Relaxed crystal structures

Zn2(BO3)(OH) (P21), relaxed in r2SCAN+rVV10:
{"group": "P2_1", "cell": {"a": 8.101, "b": 4.897, "c": 5.617, "beta": 126.47}, "sites": [["Zn", "2a", 0.1325, 0.483, 0.2135], ["Zn", "2a", 0.3573, 0.5, 0.9262], ["B", "2a", 0.3015, -0.0007, 0.1409], ["O", "2a", 0.3222, 0.278, 0.1824], ["O", "2a", 0.1488, 0.8663, 0.1316], ["O", "2a", 0.4273, 0.8628, 0.0926], ["O", "2a", 0.1008, 0.4805, 0.5295], ["H", "2a", 0.0242, 0.6469, 0.5044]]}

CsYZnSe3 (Cmcm), no spin, relaxed in r2SCAN+rVV10:
{"group": "Cmcm", "cell": {"a": 4.128, "b": 15.787, "c": 10.909}, "sites": [["Cs", "4c", 0, 0.7412, 0.25], ["Y", "4a", 0, 0, 0], ["Zn", "4c", 0, 0.4593, 0.25], ["Se", "8f", 0, 0.3808, 0.0588], ["Se", "4c", 0, 0.0541, 0.25]]}

CsYZn2Se4 (C2/m), relaxed in r2SCAN+rVV10:
{"group": "C2/m", "cell": {"a": 15.146, "b": 4.089, "c": 9.881, "beta": 129.32}, "sites": [["Cs", "2c", 0, 0, 0.5], ["Y", "2a", 0, 0, 0], ["Zn", "4i", 0.3314, 0, 0.0227], ["Se", "4i", 0.5361, 0, 0.2306], ["Se", "4i", 0.244, 0, 0.1706]]}

CsYZn2Se4 (P-3m1), no spin, relaxed in r2SCAN+rVV10:
{"group": "P-3m1", "cell": {"a": 4.091, "c": 14.987}, "sites": [["Cs", "1b", 0, 0, 0.5], ["Y", "1a", 0, 0, 0], ["Zn", "2d", "1/3", "2/3", 0.2665], ["Se", "2d", "1/3", "2/3", 0.1044], ["Se", "2d", "2/3", "1/3", 0.3222]]}

CsZn2AlS4 (Ima2), no spin, relaxed in r2SCAN+rVV10:
{"group": "Ima2", "cell": {"a": 14.761, "b": 5.649, "c": 10.677}, "sites": [["Cs", "4b", 0.25, 0.7022, 0.12], ["Al", "4a", 0, 0, 0], ["Zn", "4a", 0, 0, 0.2849], ["Zn", "4a", 0, 0, 0.7183], ["S", "8c", 0.0898, 0.2126, 0.129], ["S", "8c", 0.0901, 0.7865, 0.8722]]}

CsZn2AlS4 (Ima2), relaxed in r2SCAN+rVV10:
{"group": "Ima2", "cell": {"a": 14.76, "b": 5.649, "c": 10.677}, "sites": [["Cs", "4b", 0.25, 0.7022, 0.12], ["Al", "4a", 0, 0, 0], ["Zn", "4a", 0, 0, 0.2848], ["Zn", "4a", 0, 0, 0.7183], ["S", "8c", 0.0898, 0.2127, 0.129], ["S", "8c", 0.0901, 0.7865, 0.8722]]}

NaZn3AlS5 (Pmn21), relaxed in r2SCAN+rVV10:
{"group": "Pmn2_1", "cell": {"a": 3.734, "b": 17.305, "c": 6.243}, "sites": [["Na", "2a", 0, 0.451, 0.93], ["Al", "2a", 0, 0.65, -0.0137], ["Zn", "2a", 0, 0.0295, -0.0239], ["Zn", "2a", 0, 0.1614, 0.4797], ["Zn", "2a", 0, 0.7756, 0.4621], ["S", "2a", 0, 0.0358, 0.3489], ["S", "2a", 0, 0.155, 0.8497], ["S", "2a", 0, 0.7727, 0.8438], ["S", "2a", 0, 0.6542, 0.3367], ["S", "2a", 0, 0.4167, 0.3732]]}

KZn3AlS5 (Pmn21), no spin, relaxed in r2SCAN+rVV10:
{"group": "Pmn2_1", "cell": {"a": 3.765, "b": 18.043, "c": 6.266}, "sites": [["K", "2a", 0, 0.4542, 0.9], ["Al", "2a", 0, 0.6656, 0.9858], ["Zn", "2a", 0, 0.0276, 0.9737], ["Zn", "2a", 0, 0.1547, 0.4774], ["Zn", "2a", 0, 0.7865, 0.4592], ["S", "2a", 0, 0.0341, 0.3462], ["S", "2a", 0, 0.1479, 0.8469], ["S", "2a", 0, 0.7828, 0.841], ["S", "2a", 0, 0.6703, 0.3344], ["S", "2a", 0, 0.3994, 0.3777]]}

NaZn3AlS5 (Cmc21), relaxed in r2SCAN+rVV10:
{"group": "Cmc2_1", "cell": {"a": 3.766, "b": 35.094, "c": 6.261}, "sites": [["Na", "4a", 0, 0.0309, 0.935], ["Al", "4a", 0, 0.578, 0.4795], ["Zn", "4a", 0, 0.2354, 0.9723], ["Zn", "4a", 0, 0.1709, 0.4755], ["Zn", "4a", 0, 0.6399, 0.9592], ["S", "4a", 0, 0.2328, 0.345], ["S", "4a", 0, 0.1735, 0.8457], ["S", "4a", 0, 0.6389, 0.3402], ["S", "4a", 0, 0.5801, 0.8297], ["S", "4a", 0, 0.0468, 0.3659]]}
